Relaxed structures from a DFT study of Bi at the coincidence interface of Cu(111) with β-Si3N4(0001)

They can include metastable forms and reference structures, such as a clean host or a free molecule. Learned potentials proposed many of the starting structures, and made any amorphous part.

A slab (BiCu59N32Si24), relaxed in r2SCAN with the first 23 atoms held:
116
Lattice="7.5849 0 0 -3.7924 6.5687 0 0 0 37.65" pbc="T T F"
N 2.398 0.211 15.464
N 6.218 1.977 15.464
Si 0.215 2.674 15.516
N 0.006 4.386 15.549
N 2.779 4.402 15.464
Si -1.581 5.061 15.516
Si 1.384 5.423 15.516
Si 2.376 1.151 16.909
Si 5.415 1.488 16.909
N 1.024 2.183 16.947
N 3.798 2.197 16.91
Si 3.604 3.951 16.909
N -2.411 4.607 16.947
N 1.406 6.37 16.947
Cu 0.073 2.856 18.585
Cu -1.353 5.094 18.585
Cu 1.298 5.21 18.585
Cu 3.698 0.677 18.944
Cu 5.165 2.87 18.944
Cu 2.532 3.043 18.944
Cu 1.276 0.68 18.962
Cu 6.373 0.77 18.962
Cu 3.747 5.14 18.962
N 0.006 4.386 6.497
N 2.367 0.26 6.712
N 6.191 1.925 6.712
N 2.837 4.404 6.712
Si -0.025 2.71 6.967
Si 1.473 5.197 6.967
Si -1.43 5.251 6.967
Si 2.404 1.184 8.116
Si 5.373 1.495 8.116
Si 3.619 3.911 8.116
N 3.798 2.197 8.157
N 1.031 2.269 8.218
N -2.34 4.557 8.218
N 1.327 6.332 8.218
N 2.35 0.248 9.64
N 6.21 1.917 9.64
N 0.006 4.386 9.644
N 2.835 4.425 9.64
Si 0.184 2.659 9.695
Si -1.579 5.095 9.695
Si 1.413 5.404 9.695
Si 2.412 1.171 11.101
Si 5.38 1.509 11.101
N 1.013 2.193 11.131
N 3.798 2.197 11.111
Si 3.603 3.911 11.101
N -2.397 4.611 11.131
N 1.402 6.355 11.131
N 2.387 0.226 12.563
N 6.211 1.96 12.563
Si 0.203 2.672 12.588
N 0.006 4.386 12.589
N 2.797 4.404 12.563
Si -1.577 5.072 12.588
Si 1.392 5.414 12.588
Si 2.41 1.169 14.017
Si 5.383 1.508 14.017
N 1.011 2.185 14.038
N 3.798 2.197 14.043
Si 3.603 3.913 14.017
N -2.402 4.617 14.037
N 1.41 6.357 14.038
Cu 0.004 4.397 20.653
Cu 5.052 0.011 20.931
Cu -1.215 2.224 20.941
Cu 1.264 2.221 20.923
Cu -2.51 4.394 20.924
Cu 2.494 4.427 20.939
Cu -1.266 6.537 20.939
Cu 0.003 0.015 20.98
Cu 3.796 2.207 20.959
Cu 0.005 1.491 23.007
Cu 2.52 1.478 22.979
Cu 5.07 1.493 22.992
Cu -1.249 3.689 22.952
Cu 1.246 3.689 22.956
Cu 3.786 3.69 22.985
Cu -2.527 5.866 23.007
Cu 0 5.851 22.963
Cu 2.523 5.871 23.011
Cu 3.789 0.766 25.03
Cu -0.005 2.965 25.04
Cu 2.516 2.954 25.023
Cu 5.055 2.967 25.039
Cu -1.267 5.144 25.042
Cu 1.257 5.15 25.05
Cu 1.26 0.773 25.074
Cu 6.32 0.767 25.069
Cu 3.793 5.154 25.065
Cu 2.528 0.041 27.112
Cu 5.059 0.043 27.122
Cu -1.266 2.238 27.103
Cu 3.776 2.234 27.085
Cu 1.25 2.255 27.121
Cu -2.531 4.436 27.11
Cu -0.007 4.432 27.109
Cu 2.519 4.437 27.095
Cu -0.018 0.044 27.152
Cu 2.486 1.508 29.128
Cu 5.051 1.52 29.113
Cu 3.771 3.722 29.1
Cu -0.032 1.535 29.178
Cu -1.252 3.72 29.194
Cu 1.258 3.761 29.164
Cu -2.535 5.871 29.173
Cu 0.003 5.891 29.173
Cu 3.624 5.188 31.023
Cu 6.241 0.732 31.067
Cu 1.203 0.753 31.119
Cu 3.737 0.862 31.149
Cu 2.516 2.932 31.14
Cu 4.987 2.988 31.086
Bi 0.91 5.004 31.667

A slab (BiCu60N32Si24), relaxed in r2SCAN with the first 23 atoms held:
117
Lattice="7.5849 0 0 -3.7924 6.5687 0 0 0 37.65" pbc="T T F"
N 2.398 0.211 15.464
N 6.218 1.977 15.464
Si 0.215 2.674 15.516
N 0.006 4.386 15.549
N 2.779 4.402 15.464
Si -1.581 5.061 15.516
Si 1.384 5.423 15.516
Si 2.376 1.151 16.909
Si 5.415 1.488 16.909
N 1.024 2.183 16.947
N 3.798 2.197 16.91
Si 3.604 3.951 16.909
N -2.411 4.607 16.947
N 1.406 6.37 16.947
Cu 0.073 2.856 18.585
Cu -1.353 5.094 18.585
Cu 1.298 5.21 18.585
Cu 3.698 0.677 18.944
Cu 5.165 2.87 18.944
Cu 2.532 3.043 18.944
Cu 1.276 0.68 18.962
Cu 6.373 0.77 18.962
Cu 3.747 5.14 18.962
Bi 4.045 4.297 4.965
N -0.043 4.336 6.468
N 2.415 0.216 6.721
N 6.188 1.853 6.701
Si -1.688 5.172 6.692
N 2.772 4.454 6.78
Si -0.048 2.683 6.963
Si 1.312 5.19 7.013
Si 2.408 1.142 8.095
Si 5.363 1.485 8.122
N 3.788 2.199 8.135
N 1.03 2.255 8.203
Si 3.624 3.901 8.208
N -2.382 4.58 8.206
N 1.313 6.322 8.248
N 2.359 0.248 9.636
N 6.204 1.907 9.634
N -0.008 4.372 9.629
Si -1.593 5.099 9.648
Si 0.183 2.648 9.687
N 2.8 4.414 9.665
Si 1.379 5.397 9.726
Si 2.409 1.166 11.095
Si 5.376 1.51 11.104
N 1.008 2.186 11.125
N 3.795 2.199 11.103
Si 3.605 3.912 11.119
N -2.401 4.618 11.113
N 1.392 6.356 11.144
N 2.387 0.226 12.559
N 6.208 1.96 12.561
Si 0.202 2.67 12.586
N 0.004 4.384 12.58
N 2.795 4.405 12.57
Si -1.581 5.073 12.576
Si 1.387 5.412 12.599
Si 2.408 1.167 14.017
Si 5.382 1.509 14.02
N 1.009 2.184 14.034
N 3.797 2.196 14.038
Si 3.605 3.913 14.023
N -2.401 4.617 14.031
N 1.408 6.358 14.04
Cu 0.005 4.387 20.653
Cu -1.215 2.215 20.94
Cu 1.266 2.21 20.926
Cu -2.512 4.383 20.926
Cu 2.494 4.416 20.94
Cu -1.267 6.528 20.94
Cu 1.258 6.567 20.927
Cu 0.004 0.008 20.981
Cu 3.797 2.197 20.958
Cu 0.002 1.477 23.006
Cu 2.522 1.46 22.987
Cu 5.067 1.471 22.989
Cu -1.251 3.67 22.96
Cu 1.245 3.669 22.956
Cu 3.783 3.669 22.988
Cu -2.527 5.843 23.007
Cu -0.002 5.831 22.959
Cu 2.52 5.85 23.005
Cu 3.791 0.737 25.037
Cu -0.003 2.937 25.05
Cu 2.516 2.93 25.035
Cu 5.053 2.938 25.036
Cu 1.253 5.12 25.049
Cu 1.254 0.742 25.061
Cu 6.319 0.737 25.062
Cu -1.266 5.116 25.051
Cu 3.79 5.125 25.061
Cu 2.519 0.011 27.103
Cu 5.047 0.011 27.11
Cu 7.575 0.013 27.141
Cu -1.272 2.205 27.1
Cu 1.253 2.206 27.111
Cu 3.782 2.202 27.096
Cu -2.535 4.394 27.112
Cu -0.01 4.392 27.124
Cu 2.517 4.394 27.1
Cu 2.497 1.465 29.137
Cu 5.06 1.466 29.137
Cu 3.777 3.684 29.137
Cu -0.016 1.512 29.185
Cu -1.263 3.674 29.186
Cu 1.235 3.676 29.188
Cu -2.512 5.839 29.184
Cu -0.015 5.836 29.186
Cu 2.483 5.834 29.187
Cu 1.248 0.745 31.134
Cu 6.308 0.742 31.135
Cu 3.779 0.786 31.123
Cu 2.553 2.912 31.123
Cu 5.005 2.912 31.122
Cu 3.781 5.126 31.135

A slab (BiCu59N32Si24), relaxed in r2SCAN with the first 23 atoms held:
116
Lattice="7.5849 0 0 -3.7924 6.5687 0 0 0 37.65" pbc="T T F"
N 2.398 0.211 15.464
N 6.218 1.977 15.464
Si 0.215 2.674 15.516
N 0.006 4.386 15.549
N 2.779 4.402 15.464
Si -1.581 5.061 15.516
Si 1.384 5.423 15.516
Si 2.376 1.151 16.909
Si 5.415 1.488 16.909
N 1.024 2.183 16.947
N 3.798 2.197 16.91
Si 3.604 3.951 16.909
N -2.411 4.607 16.947
N 1.406 6.37 16.947
Cu 0.073 2.856 18.585
Cu -1.353 5.094 18.585
Cu 1.298 5.21 18.585
Cu 3.698 0.677 18.944
Cu 5.165 2.87 18.944
Cu 2.532 3.043 18.944
Cu 1.276 0.68 18.962
Cu 6.373 0.77 18.962
Cu 3.747 5.14 18.962
N 0.006 4.386 6.497
N 2.367 0.26 6.712
N 6.191 1.925 6.712
N 2.837 4.405 6.712
Si -0.025 2.71 6.967
Si 1.473 5.197 6.967
Si -1.43 5.251 6.967
Si 2.404 1.184 8.116
Si 5.373 1.495 8.116
Si 3.619 3.911 8.116
N 3.798 2.197 8.157
N 1.031 2.269 8.218
N -2.34 4.557 8.218
N 1.327 6.332 8.218
N 2.35 0.248 9.64
N 6.21 1.916 9.64
N 0.006 4.386 9.645
N 2.835 4.425 9.64
Si 0.184 2.659 9.695
Si -1.579 5.095 9.695
Si 1.413 5.404 9.695
Si 2.412 1.17 11.101
Si 5.38 1.509 11.101
N 1.013 2.193 11.131
N 3.798 2.196 11.111
Si 3.603 3.91 11.101
N -2.397 4.611 11.131
N 1.402 6.355 11.131
N 2.387 0.226 12.563
N 6.211 1.96 12.563
Si 0.203 2.672 12.588
N 0.006 4.386 12.589
N 2.797 4.404 12.563
Si -1.577 5.072 12.588
Si 1.392 5.414 12.588
Si 2.409 1.169 14.017
Si 5.383 1.508 14.017
N 1.01 2.185 14.037
N 3.798 2.196 14.043
Si 3.603 3.913 14.017
N -2.403 4.617 14.037
N 1.41 6.357 14.038
Cu -0.002 4.389 20.656
Cu 5.046 0.002 20.926
Cu -1.221 2.217 20.939
Cu 1.26 2.214 20.922
Cu -2.517 4.384 20.927
Cu 2.486 4.419 20.934
Cu -1.272 6.53 20.939
Cu -0.001 0.01 20.983
Cu 3.79 2.2 20.957
Cu -0.006 1.48 23.004
Cu 2.511 1.464 22.986
Cu 5.057 1.474 22.983
Cu -1.259 3.672 22.96
Cu 1.238 3.671 22.955
Cu 3.772 3.673 22.986
Cu -2.536 5.845 23.004
Cu -0.011 5.834 22.959
Cu 2.512 5.851 23.002
Cu 3.777 0.744 25.031
Cu -0.014 2.94 25.043
Cu 2.503 2.934 25.042
Cu 5.038 2.941 25.032
Cu -1.283 5.123 25.045
Cu 1.242 5.122 25.042
Cu 1.237 0.744 25.061
Cu 6.3 0.744 25.052
Cu 3.776 5.133 25.061
Cu 2.498 0.018 27.099
Cu 5.034 0.007 27.099
Cu 1.238 2.222 27.122
Cu 3.766 2.206 27.093
Cu 6.307 2.212 27.09
Cu -0.01 4.388 27.104
Cu 2.495 4.392 27.108
Cu 5.032 4.4 27.11
Cu 7.547 0.023 27.15
Cu 2.487 1.48 29.126
Cu 5.045 1.469 29.125
Cu -1.272 3.678 29.129
Cu 3.748 3.673 29.125
Cu -0.039 5.837 29.124
Cu -0.013 1.544 29.187
Cu 2.441 5.799 29.188
Cu -2.569 5.859 29.185
Cu 3.768 0.743 31.124
Cu 6.301 0.742 31.13
Cu 1.228 0.759 31.142
Cu 2.487 2.94 31.096
Cu 5.033 2.937 31.122
Cu 3.738 5.124 31.144
Bi 0.137 4.319 31.352

A slab (BiCu60N32Si24, net moment 1 μB), relaxed in r2SCAN with the first 23 atoms held:
117
Lattice="7.5849 0 0 -3.7924 6.5687 0 0 0 37.65" pbc="T T F"
N 2.398 0.211 15.464
N 6.218 1.977 15.464
Si 0.215 2.674 15.516
N 0.006 4.386 15.549
N 2.779 4.402 15.464
Si -1.581 5.061 15.516
Si 1.384 5.423 15.516
Si 2.376 1.151 16.909
Si 5.415 1.488 16.909
N 1.024 2.183 16.947
N 3.798 2.197 16.91
Si 3.604 3.951 16.909
N -2.411 4.607 16.947
N 1.406 6.37 16.947
Cu 0.073 2.856 18.585
Cu -1.353 5.094 18.585
Cu 1.298 5.21 18.585
Cu 3.698 0.677 18.944
Cu 5.165 2.87 18.944
Cu 2.532 3.043 18.944
Cu 1.276 0.68 18.962
Cu 6.373 0.77 18.962
Cu 3.747 5.14 18.962
Bi 4.045 4.272 4.956
N -0.043 4.338 6.471
N 2.411 0.218 6.721
N 6.194 1.851 6.704
Si -1.687 5.176 6.69
N 2.772 4.457 6.779
Si -0.044 2.683 6.965
Si 1.314 5.193 7.013
Si 2.41 1.143 8.093
Si 5.366 1.485 8.12
N 3.79 2.2 8.135
N 1.033 2.258 8.207
Si 3.624 3.904 8.204
N -2.382 4.581 8.205
N 1.312 6.323 8.251
N 2.36 0.248 9.636
N 6.205 1.907 9.636
N -0.009 4.372 9.634
Si -1.593 5.099 9.646
Si 0.184 2.649 9.688
N 2.8 4.415 9.665
Si 1.379 5.398 9.725
Si 2.409 1.166 11.094
Si 5.376 1.51 11.103
N 1.008 2.186 11.128
N 3.796 2.199 11.106
Si 3.605 3.913 11.117
N -2.401 4.619 11.114
N 1.393 6.357 11.146
N 2.388 0.226 12.56
N 6.208 1.96 12.562
Si 0.202 2.67 12.585
N 0.004 4.384 12.585
N 2.795 4.405 12.571
Si -1.581 5.073 12.575
Si 1.387 5.413 12.599
Si 2.408 1.168 14.015
Si 5.382 1.509 14.018
N 1.009 2.184 14.036
N 3.797 2.197 14.042
Si 3.606 3.913 14.021
N -2.401 4.618 14.033
N 1.408 6.358 14.042
Cu 0.005 4.387 20.654
Cu -1.215 2.215 20.94
Cu 1.266 2.21 20.926
Cu -2.511 4.383 20.927
Cu 2.494 4.416 20.94
Cu -1.267 6.528 20.94
Cu 1.258 6.567 20.927
Cu 0.004 0.008 20.981
Cu 3.797 2.197 20.958
Cu 0.002 1.477 23.006
Cu 2.522 1.46 22.987
Cu 5.067 1.471 22.989
Cu -1.251 3.67 22.96
Cu 1.245 3.669 22.956
Cu 3.783 3.669 22.988
Cu -2.527 5.843 23.007
Cu -0.002 5.832 22.959
Cu 2.52 5.85 23.005
Cu 3.792 0.737 25.037
Cu -0.002 2.937 25.05
Cu 2.516 2.93 25.035
Cu 5.053 2.938 25.036
Cu 1.253 5.12 25.049
Cu 1.254 0.742 25.061
Cu 6.319 0.737 25.062
Cu -1.266 5.116 25.051
Cu 3.79 5.125 25.061
Cu 2.519 0.012 27.103
Cu 5.047 0.011 27.11
Cu 7.575 0.013 27.141
Cu -1.272 2.205 27.1
Cu 1.253 2.206 27.111
Cu 3.782 2.202 27.096
Cu -2.535 4.395 27.112
Cu -0.01 4.392 27.124
Cu 2.517 4.394 27.1
Cu 2.497 1.465 29.137
Cu 5.06 1.466 29.137
Cu 3.777 3.685 29.137
Cu -0.016 1.512 29.185
Cu -1.263 3.674 29.186
Cu 1.235 3.676 29.188
Cu -2.512 5.839 29.184
Cu -0.015 5.836 29.186
Cu 2.483 5.834 29.186
Cu 1.248 0.745 31.134
Cu 6.308 0.742 31.135
Cu 3.779 0.787 31.123
Cu 2.553 2.912 31.123
Cu 5.005 2.912 31.122
Cu 3.782 5.127 31.135
